Relaxed point defects in CdAs4 (P21/c)

Each is one defect in a periodic cell, named by the atoms that it adds and removes. Nearby atoms may have rearranged, and its site needn't be the most stable one. Unless it was free, the lattice is the bulk crystal's, which may come from another functional.

One Cd vacancy (As40Cd9, charge -2), relaxed in r2SCAN:
49
Lattice="6.7261 0 -8.0002 -4.2641 5.5509 -8.0846 5.4951 11.1019 0.0422" pbc="T T T"
As 4.453 8.937 -15.275
As 3.449 6.999 -14.153
As 6.425 15.573 -14.164
As 6.327 9.912 -14.082
As 5.298 6.205 -12.814
As 5.31 11.755 -12.826
Cd 1.928 8.232 -12.188
Cd 7.29 13.941 -12.12
As 3.86 4.895 -11.251
As 3.86 10.438 -11.273
As 3.849 16.008 -11.265
As 0.245 9.449 -10.115
As 5.712 3.954 -10.016
As 2.818 6.731 -10
As 5.723 9.487 -10.044
As 2.851 12.275 -10.007
As 8.35 12.324 -10.024
As 5.715 15.033 -10.048
As -0.838 7.654 -8.854
As 4.724 2.094 -8.758
As 4.7 7.657 -8.786
As 4.716 13.207 -8.764
Cd 1.182 11.117 -8.074
Cd 6.779 5.528 -7.972
Cd 1.138 5.551 -8.017
Cd 6.822 11.099 -8.024
As 3.24 3.442 -7.279
As 3.259 8.99 -7.26
As 3.229 14.557 -7.287
As 8.795 8.993 -7.194
As 2.244 1.614 -5.993
As -0.393 4.32 -6.02
As 5.105 4.375 -6.038
As 2.237 7.161 -5.999
As 5.139 9.917 -6.044
As 2.244 12.694 -6.031
As 7.713 7.198 -5.933
As 4.11 0.637 -4.779
As 4.099 6.211 -4.768
As 4.094 11.751 -4.794
Cd 0.612 8.32 -4.022
Cd 0.647 2.688 -3.924
Cd 6.029 8.415 -3.857
As 2.647 4.893 -3.218
As 2.658 10.439 -3.23
As 1.63 6.736 -1.963
As 1.531 1.068 -1.878
As 4.508 9.647 -1.89
As 3.507 7.707 -0.768

One As vacancy (As39Cd10, charge +1), relaxed in r2SCAN:
49
Lattice="6.7261 0 -8.0002 -4.2641 5.5509 -8.0846 5.4951 11.1019 0.0422" pbc="T T T"
As 4.226 9.179 -15.121
As 6.339 15.512 -14.038
As 3.381 7.236 -13.943
As 5.209 10.98 -13.496
As 5.328 6.263 -12.851
Cd 7.544 14.092 -12.024
Cd 1.745 8.301 -11.937
As 3.877 10.307 -11.462
As 3.92 4.952 -11.265
As 3.852 16.091 -11.146
As 3.041 12.3 -10.268
As 5.741 9.431 -10.202
As 8.316 12.304 -10.057
As 5.73 3.956 -10.007
As 2.794 6.677 -9.954
As 5.767 15.093 -10.038
As 0.221 9.513 -9.905
As 8.368 6.666 -9.847
As 4.64 2.144 -8.781
As 4.681 7.67 -8.837
As 4.785 13.221 -8.843
As -0.826 7.839 -8.47
Cd 1.497 11.248 -8.301
Cd 6.813 11.016 -8.099
Cd 6.63 0.1 -7.992
Cd 1.232 5.454 -7.958
Cd 6.466 5.644 -7.969
As 3.274 9 -7.275
As 3.222 14.501 -7.341
As 3.181 3.421 -7.213
As 8.801 8.928 -7.218
As -0.454 4.339 -6.057
As 5.171 9.935 -6.09
As 2.188 12.644 -6.084
As 2.167 1.555 -6.006
As 7.752 7.08 -6.019
As 2.217 7.187 -5.996
As 5.021 4.349 -5.943
As 4.089 11.755 -4.843
As 4.033 0.68 -4.739
As 4.057 6.216 -4.695
Cd 0.678 2.803 -3.981
Cd 6.149 8.41 -4.017
Cd 0.813 8.19 -3.875
As 2.647 10.441 -3.283
As 2.648 4.891 -3.135
As 4.506 9.541 -2.021
As 1.646 1.29 -1.805
As 3.554 7.685 -0.755

One As vacancy (As39Cd10, charge -1), relaxed in r2SCAN:
49
Lattice="6.7261 0 -8.0002 -4.2641 5.5509 -8.0846 5.4951 11.1019 0.0422" pbc="T T T"
As 4.936 8.979 -15.034
As 3.517 7.268 -14.072
As 6.348 15.488 -14.041
As 5.38 11.576 -13.01
As 5.28 6.215 -12.778
Cd 1.936 8.408 -12.055
Cd 6.83 13.61 -12.038
Cd 7.381 8.189 -11.87
As 3.9 10.531 -11.372
As 3.823 16.015 -11.284
As 3.858 4.878 -11.238
As 5.694 9.497 -10.118
As 2.878 12.356 -10.1
As 5.743 3.97 -9.994
As 2.841 6.738 -10.007
As 0.257 9.506 -10.034
As 8.324 12.316 -10.021
As 5.684 15.089 -10.024
As 8.348 6.65 -9.858
As -0.807 7.654 -8.854
As 4.68 2.127 -8.782
As 4.715 7.656 -8.789
As 4.69 13.255 -8.776
Cd 1.381 11.167 -8.18
Cd 1.107 5.673 -8.051
Cd 6.793 11.081 -8.07
Cd 6.686 0.073 -8.005
Cd 7.181 5.102 -7.801
As 3.207 3.445 -7.263
As 3.239 9.019 -7.312
As 3.17 14.527 -7.267
As 8.764 9.001 -7.223
As -0.454 4.374 -6.073
As 5.094 9.967 -6.094
As 2.197 1.59 -6.02
As 5.063 4.377 -6.01
As 7.775 7.149 -5.979
As 2.181 7.231 -5.993
As 2.109 12.672 -6.035
As 4.059 0.68 -4.761
As 4.068 6.244 -4.77
As 4.008 11.755 -4.831
Cd 6.161 8.384 -4.074
Cd 0.545 2.786 -4.033
As 2.656 4.91 -3.201
As 2.593 10.432 -3.24
As 1.587 1.223 -1.995
As 4.486 9.507 -2.039
As 3.512 7.687 -0.735

One As vacancy (As39Cd10, charge -3), loosely relaxed in r2SCAN:
49
Lattice="6.7261 0 -8.0002 -4.2641 5.5509 -8.0846 5.4951 11.1019 0.0422" pbc="T T T"
Cd 2.502 5.778 -15.89
As 4.428 8.894 -15.261
As 6.295 9.941 -14.087
As 6.348 15.459 -14.072
As 3.927 6.932 -13.889
As 5.321 11.76 -12.779
Cd 2.022 8.066 -12.279
Cd 7.816 14.265 -11.933
As 4.061 5.123 -11.328
As 3.811 10.357 -11.347
As 3.811 15.992 -11.3
As 0.236 9.433 -10.153
As 5.69 14.96 -10.159
As 5.647 9.404 -10.063
As 2.819 12.189 -10.053
As 5.657 3.908 -10.027
As 8.306 6.759 -9.975
As 8.321 12.297 -9.983
As 2.731 6.646 -9.919
As -0.85 7.663 -8.879
As 4.702 13.157 -8.849
As 4.675 2.066 -8.729
As 4.622 7.604 -8.738
Cd 1.118 5.363 -8.05
Cd 1.141 11.081 -8.086
Cd 6.799 5.368 -7.983
Cd 6.662 11.09 -8.041
As 3.214 3.436 -7.259
As 3.34 14.53 -7.282
As 3.207 8.976 -7.234
As 8.724 8.96 -7.172
As -0.532 4.649 -6.072
As 2.142 1.622 -6.022
As 5.09 4.324 -5.98
As 2.195 7.128 -5.983
As 7.702 7.094 -5.962
As 5.094 9.9 -6.02
As 2.243 12.738 -6.015
As 4.053 0.633 -4.819
As 4.092 6.218 -4.764
As 4.11 11.78 -4.795
Cd 0.556 3.013 -4.168
Cd 0.787 8.503 -4.03
Cd 6.09 8.333 -3.919
As 2.637 4.925 -3.216
As 2.682 10.488 -3.21
As 1.54 1.22 -2.059
As 4.513 9.573 -1.909
As 3.449 7.696 -0.747

One As vacancy (As39Cd10, charge -2, atomic moments summing to 0.5 μB), loosely relaxed in r2SCAN:
49
Lattice="6.7261 0 -8.0002 -4.2641 5.5509 -8.0846 5.4951 11.1019 0.0422" pbc="T T T"
As 4.466 8.773 -15.203
As 6.321 9.882 -14.083
As 6.284 15.501 -14.069
As 3.953 6.716 -13.911
As 5.322 11.714 -12.803
Cd 2.012 8.118 -12.209
Cd 7.754 14.236 -11.958
As 4.028 5.118 -11.35
As 3.831 10.369 -11.316
As 3.803 15.988 -11.282
As 5.665 3.93 -10.056
As 0.244 9.425 -10.14
As 5.686 9.414 -10.056
As 5.705 14.987 -10.127
As 8.328 6.745 -9.969
As 2.835 12.206 -10.026
As 8.326 12.296 -9.963
As 2.75 6.664 -9.942
As -0.838 7.639 -8.897
As 4.732 13.164 -8.83
As 4.676 2.096 -8.743
As 4.645 7.622 -8.75
Cd 1.156 11.057 -8.076
Cd 6.815 5.373 -8.011
Cd 1.038 5.462 -8.037
Cd 6.676 11.065 -8.032
Cd 6.695 0.158 -7.904
As 3.256 14.521 -7.353
As 3.229 3.477 -7.261
As 3.225 8.975 -7.226
As 8.698 8.962 -7.184
As -0.754 4.795 -6.085
As 2.12 1.685 -6.024
As 5.147 4.311 -6
As 2.234 7.118 -5.971
As 7.711 7.075 -5.972
As 5.103 9.918 -6.01
As 2.231 12.743 -6.016
As 4.005 0.674 -4.79
As 4.135 6.207 -4.759
As 4.117 11.813 -4.799
Cd 0.584 3.047 -4.133
Cd 6.143 8.322 -3.951
Cd 0.835 8.519 -4
As 2.66 4.921 -3.217
As 2.708 10.505 -3.205
As 1.53 1.221 -2.054
As 4.53 9.533 -1.924
As 3.458 7.686 -0.724

One interstitial Cd atom (As40Cd11, charge +2), relaxed in r2SCAN:
51
Lattice="6.7261 0 -8.0002 -4.2641 5.5509 -8.0846 5.4951 11.1019 0.0422" pbc="T T T"
As 4.488 8.944 -15.282
As 6.428 15.532 -14.067
As 3.453 7.129 -14.029
As 5.292 6.121 -12.828
As 5.347 11.675 -12.729
Cd 7.356 13.901 -12.07
Cd 1.821 8.262 -12.046
As 3.829 4.827 -11.258
As 3.801 10.353 -11.295
As 3.827 15.987 -11.326
As 5.586 9.083 -10.261
As 0.222 9.429 -10.067
As 5.677 15.016 -10.1
As 5.689 3.953 -9.984
As 2.735 6.621 -9.997
As 2.745 12.134 -10.003
As 8.366 12.309 -9.991
As 4.532 13.275 -8.887
As -0.81 7.614 -8.812
Cd 7.455 10.116 -8.821
As 4.735 2.074 -8.74
As 4.604 7.5 -8.73
Cd -4.212 5.544 -8.109
Cd 1.095 5.51 -8.061
Cd 6.838 5.493 -7.956
Cd 1.169 11.017 -7.992
As 3.335 3.505 -7.287
As 3.206 8.934 -7.278
Cd 6.033 11.927 -7.249
As 3.163 14.522 -7.237
As 8.915 8.826 -7.099
As -0.417 4.287 -6.089
As 5.205 4.372 -6.014
As 2.27 7.043 -6.04
As 5.077 9.807 -5.996
As -0.374 9.865 -6.04
As 2.23 12.64 -5.996
As 7.765 7.091 -5.883
As 2.334 1.903 -5.786
As 4.126 6.177 -4.754
As 4.123 0.653 -4.739
As 4.099 11.715 -4.747
Cd 0.613 8.071 -4.194
Cd 6.109 8.238 -3.912
Cd 0.606 2.913 -3.845
As 2.652 4.878 -3.199
As 2.628 10.405 -3.25
As 1.593 1.144 -1.974
As 4.49 9.479 -1.988
As 1.635 6.716 -1.935
As 3.558 7.587 -0.757

One interstitial As atom (As41Cd10, charge +1), loosely relaxed in r2SCAN:
51
Lattice="6.7261 0 -8.0002 -4.2641 5.5509 -8.0846 5.4951 11.1019 0.0422" pbc="T T T"
Cd 7.96 16.597 -15.959
As 4.424 8.984 -15.261
As 3.479 7.11 -14.007
As 6.373 15.423 -14.017
As 5.347 11.74 -12.881
As 5.36 6.191 -12.783
Cd 1.772 8.348 -12.138
Cd 7.349 8.427 -12
Cd 7.306 13.744 -12.029
As 3.934 10.456 -11.287
As 3.812 15.891 -11.277
As 3.877 5.008 -11.214
As 3.131 7.087 -10.095
As 0.183 9.428 -10.111
As 5.906 9.77 -10.066
As 5.628 14.879 -10.058
As 5.727 4.011 -9.981
As 2.821 12.241 -10.033
As 8.423 12.324 -9.914
As -0.992 7.688 -8.9
As 5.026 7.889 -8.835
As 4.797 2.122 -8.731
As 4.64 13.128 -8.702
Cd 0.299 5.539 -8.131
Cd 6.815 5.629 -8.056
Cd 1.235 11.052 -8.109
As 2.832 5.73 -8.05
Cd 6.876 11.214 -7.888
As 3.454 9.114 -7.331
As 8.792 8.992 -7.24
As 3.159 14.464 -7.211
As 3.355 3.324 -7.096
As 2.507 7.214 -6.096
As -0.35 9.868 -6.122
As -0.474 4.27 -5.982
As 5.273 4.402 -6.014
As 7.757 7.17 -6.003
As 5.233 10.003 -5.984
As 2.188 12.599 -5.988
As 2.307 1.554 -5.815
As 4.094 11.792 -4.758
As 4.275 6.173 -4.702
As 4.138 0.546 -4.636
Cd 6.129 8.326 -3.968
Cd 0.542 2.716 -3.941
As 2.656 4.889 -3.307
As 2.692 10.467 -3.19
As 1.671 6.762 -2.077
As 1.474 1.066 -1.998
As 4.542 9.508 -1.97
As 3.51 7.659 -0.772

One interstitial As atom (As41Cd10, charge +3), loosely relaxed in r2SCAN:
51
Lattice="6.7261 0 -8.0002 -4.2641 5.5509 -8.0846 5.4951 11.1019 0.0422" pbc="T T T"
Cd 7.949 16.609 -15.944
As 4.505 8.999 -15.227
As 3.468 7.169 -13.967
As 6.31 15.482 -14.047
As 5.338 11.787 -12.861
As 5.345 6.235 -12.747
Cd 7.342 13.839 -12.071
Cd 1.791 8.314 -12.034
Cd 7.308 8.424 -12.025
As 3.84 4.906 -11.312
As 3.866 10.492 -11.331
As 3.836 15.971 -11.219
As 0.218 9.491 -10.082
As 5.761 9.653 -10.113
As 2.818 6.74 -10.018
As 2.85 12.313 -10.048
As 8.329 12.302 -9.961
As 5.724 15.007 -10.048
As 5.644 4.013 -9.922
As -0.889 7.712 -8.854
As 4.79 7.798 -8.899
As 4.744 2.042 -8.78
As 4.7 13.206 -8.751
Cd 0.597 5.619 -8.079
Cd 1.268 11.158 -8.104
Cd 7.082 5.538 -8.049
Cd 6.742 11.132 -7.987
As 3.663 5.534 -7.907
As 3.297 9.038 -7.34
As 8.747 9.018 -7.275
As 3.236 14.54 -7.236
As 3.441 3.212 -7.037
As 2.421 7.002 -6.179
As -0.301 9.95 -6.11
As -0.415 4.34 -5.966
As 5.316 4.404 -5.966
As 7.735 7.198 -6.003
As 5.121 9.937 -6.037
As 2.214 12.703 -6.015
As 2.12 1.543 -5.872
As 4.063 11.768 -4.779
As 4.041 0.638 -4.713
As 4.189 6.163 -4.658
Cd 6.139 8.403 -3.961
Cd 0.485 2.726 -3.877
As 2.63 4.851 -3.27
As 2.647 10.457 -3.227
As 1.661 6.777 -2.104
As 4.515 9.547 -2
As 1.526 1.132 -1.912
As 3.497 7.696 -0.791

One interstitial As atom (As41Cd10, charge -1), loosely relaxed in r2SCAN:
51
Lattice="6.7261 0 -8.0002 -4.2641 5.5509 -8.0846 5.4951 11.1019 0.0422" pbc="T T T"
As 4.283 8.817 -15.691
As 5.659 10.731 -15.268
As 3.522 7.132 -14.104
As 6.358 15.505 -14.118
As 6.859 10.583 -13.213
As 5.396 6.247 -12.835
Cd 1.829 8.196 -12.247
As 5.207 12.112 -12.245
Cd 7.53 14.092 -12.004
Cd 7.36 8.194 -11.9
As 3.862 15.925 -11.391
As 3.932 4.938 -11.303
As 3.726 10.47 -11.213
As 0.233 9.289 -10.313
As 5.706 15.063 -10.07
As 5.751 3.951 -10.032
As 2.819 6.721 -10.049
As 5.629 9.47 -10.039
As 2.735 12.344 -9.973
As 8.344 12.343 -9.973
As -0.809 7.522 -9.003
As 4.719 2.13 -8.753
As 4.628 7.68 -8.762
As 4.663 13.25 -8.793
Cd 1.425 10.791 -8.282
Cd 1.207 5.536 -8.109
Cd 6.709 11.092 -8.057
Cd 6.493 5.689 -8.045
Cd 1.459 16.434 -8.026
As 3.225 3.475 -7.291
As 3.212 8.976 -7.2
As 8.76 8.985 -7.229
As 3.268 14.482 -7.173
As 2.202 1.63 -6.052
As -0.346 4.408 -6.091
As 5.09 4.43 -6.06
As 2.157 7.131 -5.998
As 5.057 10.007 -6.03
As 1.932 12.535 -6.044
As 7.837 7.11 -5.929
As 4.061 0.66 -4.852
As 4.045 6.22 -4.753
As 3.91 11.83 -4.815
Cd 0.574 2.765 -4.068
Cd 6.168 8.384 -4.096
As 2.609 4.833 -3.268
As 2.655 10.471 -3.181
As 1.566 1.063 -2.097
As 4.549 9.533 -2.043
As 1.666 6.658 -1.895
As 3.566 7.691 -0.758

One interstitial As atom (As41Cd10, charge -3), loosely relaxed in r2SCAN:
51
Lattice="6.7261 0 -8.0002 -4.2641 5.5509 -8.0846 5.4951 11.1019 0.0422" pbc="T T T"
As 4.63 9.031 -15.202
As 3.48 7.193 -14.072
As 6.593 15.605 -13.939
As 5.279 6.199 -12.784
As 5.61 11.683 -12.48
Cd 1.68 8.215 -12.156
Cd 7.499 14.041 -11.933
Cd 7.242 8.242 -11.84
As 3.637 10.552 -11.539
As 3.91 16.045 -11.271
As 3.881 4.874 -11.221
As 2.509 6.583 -10.179
As 0.331 9.516 -10.05
As 5.411 9.489 -10.105
As 2.706 12.306 -10.104
As 5.794 3.968 -9.96
As 8.295 12.312 -9.96
As 5.723 15.063 -9.989
As 4.571 13.224 -8.854
As 4.7 2.116 -8.763
As -0.712 7.695 -8.795
As 4.368 7.654 -8.843
Cd 6.446 11.244 -8.153
As 6.657 8.219 -7.951
Cd 1.207 11.136 -8.015
Cd 6.972 5.422 -7.857
Cd 1.234 5.527 -7.933
As 3.227 3.443 -7.253
As 3.181 14.559 -7.268
As 3.115 9.041 -7.21
As 8.957 9.006 -7.172
As 2.123 1.577 -6.079
As 5.143 4.344 -6.053
As 5.098 9.924 -6.106
As -0.436 4.341 -6.047
As 2.148 12.744 -6.01
As 2.229 7.145 -5.92
As -0.226 9.904 -5.926
As 8.067 7.138 -5.825
As 4.056 0.697 -4.829
As 4.209 6.229 -4.839
As 3.964 11.721 -4.766
Cd 6.249 8.415 -4.096
Cd 0.488 2.675 -4.034
As 2.791 4.907 -3.297
As 2.549 10.45 -3.174
As 4.509 9.542 -2.061
As 1.665 1.241 -1.961
As 1.697 6.654 -1.939
As 3.58 7.661 -0.774
Cd -0.005 0.049 -0.058

Cd in place of one As atom (As39Cd11, charge +1), relaxed in r2SCAN:
50
Lattice="6.7261 0 -8.0002 -4.2641 5.5509 -8.0846 5.4951 11.1019 0.0422" pbc="T T T"
As 4.466 8.885 -15.402
As 3.436 7.155 -14.089
As 6.358 15.525 -14.082
As 5.301 6.24 -12.817
As 5.391 11.961 -12.632
Cd 1.872 8.318 -12.079
Cd 7.335 13.978 -12.004
As 3.879 4.915 -11.272
As 3.926 10.493 -11.34
As 3.843 15.971 -11.343
As 0.223 9.453 -10.062
As 5.764 9.489 -10.094
As 2.887 12.315 -10.071
As 5.732 3.975 -10.021
As 2.839 6.735 -10.001
As 8.366 12.322 -10.006
As 5.69 15.081 -10.038
As 8.353 6.648 -9.848
As -0.841 7.588 -8.889
As 4.715 2.128 -8.77
As 4.743 7.631 -8.814
As 4.716 13.239 -8.781
Cd 1.45 11.075 -8.203
Cd 1.118 5.586 -8.055
Cd 1.253 16.59 -8.078
Cd 6.801 11.095 -8.048
Cd 6.745 5.449 -7.887
As 3.216 3.45 -7.286
As 3.294 8.996 -7.32
As 3.205 14.504 -7.262
As 8.773 8.989 -7.213
As -0.444 4.364 -6.057
As 5.134 9.944 -6.079
Cd -0.297 10.056 -6.107
As 2.196 1.621 -6.032
As 5.039 4.392 -5.986
As 2.161 7.227 -6.019
As 2.152 12.63 -6.026
As 7.807 7.153 -5.919
As 4.05 0.678 -4.786
As 4.046 11.723 -4.806
As 4.027 6.236 -4.733
Cd 6.092 8.316 -4.063
Cd 0.57 2.773 -4.024
Cd 0.782 8.247 -3.834
As 2.614 4.883 -3.193
As 2.645 10.427 -3.207
As 1.569 1.13 -2.045
As 4.522 9.438 -2.018
As 3.517 7.647 -0.692

Cd in place of one As atom (As39Cd11, charge -1), loosely relaxed in r2SCAN:
50
Lattice="6.7261 0 -8.0002 -4.2641 5.5509 -8.0846 5.4951 11.1019 0.0422" pbc="T T T"
Cd 2.47 5.621 -15.971
As 4.455 9.085 -15.389
As 3.443 7.335 -14.096
As 6.325 9.953 -14.085
As 6.41 15.413 -14.06
As 5.336 11.769 -12.768
Cd 1.822 8.25 -12.097
Cd 7.649 14.067 -11.925
As 3.841 10.401 -11.289
As 3.893 15.953 -11.299
As 3.957 4.93 -11.171
As 0.224 9.479 -10.112
As 5.727 14.967 -10.088
As 2.793 6.699 -9.966
As 8.298 6.737 -9.983
As 5.699 9.463 -10.023
As 2.794 12.216 -10.011
As 5.699 3.877 -9.935
As 8.333 12.266 -9.928
As -0.793 7.68 -8.81
As 4.695 13.155 -8.818
As 4.71 2.019 -8.702
As 4.659 7.658 -8.743
Cd 1.226 5.498 -8.096
Cd 6.709 5.565 -7.971
Cd 1.154 11.139 -8.029
Cd 6.685 11.157 -7.945
As 3.278 3.402 -7.237
As 3.221 9.023 -7.238
As 8.768 8.985 -7.188
As 3.411 14.545 -7.218
As -0.03 4.102 -6.135
As 5.112 4.398 -5.983
As 2.184 7.172 -6.009
As 5.115 9.906 -6.007
As 2.29 12.762 -5.975
As 2.249 1.617 -5.918
As 7.742 7.161 -5.929
Cd -1.288 6.098 -5.065
As 4.154 0.611 -4.795
As 4.042 6.221 -4.766
As 4.116 11.753 -4.744
Cd 6.085 8.289 -3.951
Cd 0.758 8.481 -3.99
Cd 0.577 2.701 -3.843
As 2.601 4.883 -3.217
As 2.676 10.456 -3.184
As 1.633 1.081 -1.931
As 4.521 9.496 -1.948
As 3.449 7.659 -0.75

Cd in place of one As atom (As39Cd11, charge -3), loosely relaxed in r2SCAN:
50
Lattice="6.7261 0 -8.0002 -4.2641 5.5509 -8.0846 5.4951 11.1019 0.0422" pbc="T T T"
As 4.435 8.881 -15.421
As 3.478 7.088 -14.102
As 6.381 15.387 -14.076
As 5.339 6.17 -12.773
As 5.427 11.692 -12.809
Cd 1.888 8.203 -12.008
Cd 7.112 13.713 -11.974
Cd 7.287 8.368 -11.735
As 3.908 15.902 -11.371
As 3.834 4.792 -11.322
As 3.909 10.481 -11.253
As 0.187 9.489 -10.212
As 5.733 3.905 -10.098
As 2.908 6.65 -9.987
As 2.857 12.345 -10.04
As 5.743 15.113 -9.981
As 5.695 9.534 -9.904
As 8.364 12.251 -9.927
As -0.913 7.646 -9.023
As 4.785 2.045 -8.816
As 4.723 13.235 -8.765
As 4.743 7.604 -8.709
Cd 1.306 11.159 -8.129
Cd 6.794 5.457 -8.018
Cd 1.029 5.906 -8.036
Cd 1.341 16.51 -8.044
Cd 6.797 11.139 -7.902
As 3.232 9.119 -7.358
As 3.424 3.435 -7.271
As 8.752 8.95 -7.205
As 3.311 14.552 -7.195
Cd -0.087 9.685 -6.188
As -0.289 4.421 -6.076
As 2.365 1.655 -5.985
As 5.331 4.268 -6.018
As 1.944 7.531 -5.985
As 5.118 9.952 -6.02
As 7.805 7.084 -5.944
As 2.272 12.729 -5.945
As 4.044 6.176 -5.108
As 4.184 0.609 -4.772
As 4.136 11.758 -4.714
Cd 0.64 2.785 -4.065
Cd 5.876 8.046 -4.135
As 2.666 4.908 -3.455
As 2.668 10.409 -3.172
As 1.544 1.064 -2.129
As 1.647 6.609 -2.002
As 4.536 9.404 -1.999
As 3.473 7.602 -0.726

Cd in place of one As atom (As39Cd11, charge -2, atomic moments summing to 0.5 μB), relaxed in r2SCAN:
50
Lattice="6.7261 0 -8.0002 -4.2641 5.5509 -8.0846 5.4951 11.1019 0.0422" pbc="T T T"
As 4.439 8.885 -15.419
As 3.47 7.106 -14.102
As 6.39 15.416 -14.07
As 5.345 6.202 -12.778
As 5.436 11.701 -12.804
Cd 1.883 8.213 -12.033
Cd 7.117 13.734 -11.976
Cd 7.374 8.332 -11.707
As 3.881 15.889 -11.37
As 3.87 4.834 -11.301
As 3.915 10.478 -11.285
As 0.203 9.475 -10.185
As 5.75 3.926 -10.063
As 2.878 12.336 -10.059
As 2.893 6.666 -9.981
As 5.706 9.512 -9.952
As 5.728 15.102 -9.992
As 8.374 12.265 -9.949
As -0.917 7.635 -9.008
As 4.776 2.062 -8.802
As 4.73 13.235 -8.762
As 4.745 7.605 -8.722
Cd 1.355 11.148 -8.166
Cd 1.323 16.522 -8.053
Cd 6.8 5.435 -7.965
Cd 1.01 5.862 -8.047
Cd 6.806 11.118 -7.94
As 3.247 9.103 -7.352
As 3.369 3.428 -7.279
As 8.776 8.953 -7.211
As 3.286 14.541 -7.211
Cd -0.078 9.687 -6.185
As -0.325 4.411 -6.065
As 2.324 1.634 -5.999
As 5.251 4.288 -6.01
As 1.941 7.513 -6.011
As 5.128 9.938 -6.037
As 2.232 12.708 -5.975
As 7.819 7.093 -5.95
As 4.028 6.202 -5.037
As 4.142 0.608 -4.767
As 4.109 11.749 -4.757
Cd 0.629 2.783 -4.054
Cd 5.919 8.071 -4.135
As 2.67 4.905 -3.394
As 2.674 10.414 -3.182
As 1.541 1.063 -2.121
As 4.549 9.41 -2.015
As 1.663 6.602 -1.942
As 3.51 7.615 -0.721

As in place of one Cd atom (As41Cd9, charge +1), relaxed in r2SCAN:
50
Lattice="6.7261 0 -8.0002 -4.2641 5.5509 -8.0846 5.4951 11.1019 0.0422" pbc="T T T"
As 4.43 8.958 -15.316
As 3.386 7.131 -14.051
As 6.386 15.543 -14.064
As 5.278 6.186 -12.836
As 5.351 11.746 -12.826
Cd 1.829 8.338 -12.011
Cd 7.388 13.854 -12.004
As 3.883 4.849 -11.251
As 3.867 10.434 -11.304
As 3.851 15.959 -11.327
As 0.164 9.429 -10.073
As 2.772 12.243 -10.065
As 5.699 14.983 -10.078
As 5.795 3.958 -10.036
As 2.86 6.715 -10.029
As 5.726 9.521 -10.038
As 8.384 12.233 -9.92
As 4.795 2.069 -8.797
As -0.86 7.605 -8.822
As 4.716 7.673 -8.794
As 4.602 13.206 -8.8
Cd 1.247 5.519 -8.116
Cd 1.227 11.016 -8.071
Cd 6.736 5.617 -7.973
Cd 6.681 11.122 -7.956
As 12.176 11.143 -8.017
As 3.357 3.432 -7.266
As 3.231 8.961 -7.259
As 3.147 14.575 -7.302
As 8.793 9.04 -7.23
As -0.451 4.412 -6.167
As -0.401 9.876 -6.082
As 2.245 1.663 -5.998
As 5.18 4.393 -5.991
As 2.222 7.105 -6.024
As 7.789 7.209 -5.974
As 5.088 9.92 -6.025
As 2.168 12.696 -6.041
As 4.083 6.206 -4.756
As 4.07 11.799 -4.815
As 4.083 0.689 -4.73
Cd 0.579 2.833 -4.099
Cd 0.589 8.293 -4.037
Cd 6.139 8.315 -4.032
As 2.65 10.462 -3.257
As 2.608 4.898 -3.224
As 1.552 1.136 -2.025
As 1.629 6.767 -1.971
As 4.538 9.535 -2.022
As 3.516 7.704 -0.737

As in place of one Cd atom (As41Cd9, charge -1), loosely relaxed in r2SCAN:
50
Lattice="6.7261 0 -8.0002 -4.2641 5.5509 -8.0846 5.4951 11.1019 0.0422" pbc="T T T"
As 4.344 8.923 -15.372
As 3.309 7.08 -14.115
As 6.242 9.85 -14.13
As 6.43 15.53 -14.129
As 5.214 6.216 -12.86
As 5.337 11.733 -12.861
Cd 1.82 8.346 -12.093
Cd 7.256 8.288 -12.05
Cd 7.47 13.851 -11.988
As 3.902 15.951 -11.366
As 3.864 4.889 -11.268
As 3.864 10.444 -11.301
As 0.197 9.427 -10.06
As 5.758 14.998 -10.11
As 5.745 3.997 -10.018
As 2.816 6.734 -10.028
As 5.728 9.511 -10.04
As 2.865 12.27 -10.015
As 8.35 6.777 -9.945
As 8.485 12.286 -9.87
As -0.883 7.587 -8.833
As 4.683 7.678 -8.797
As 4.808 13.132 -8.821
As 4.848 2.15 -8.606
Cd 1.198 5.531 -8.069
Cd 6.64 5.631 -7.992
Cd 1.244 11.022 -8.031
Cd 6.784 11.095 -7.983
As 3.35 14.536 -7.351
As 3.152 3.517 -7.273
As 3.235 8.991 -7.241
As 8.811 9.029 -7.235
As 2.239 12.727 -6.053
As 2.178 1.692 -5.993
As -0.356 4.394 -6.045
As 5.031 4.42 -6.016
As 2.193 7.16 -6.002
As 7.764 7.195 -5.992
As 5.113 9.926 -6.026
As 4.079 0.693 -4.81
As 4.082 11.78 -4.786
As 4.048 6.242 -4.726
Cd 0.613 2.843 -3.967
Cd 6.176 8.304 -4.017
As 2.626 10.472 -3.256
As 2.617 4.91 -3.176
As 1.545 1.057 -2.022
As 4.53 9.509 -2.042
As 3.533 7.692 -0.736
As 5.35 10.95 -0.124
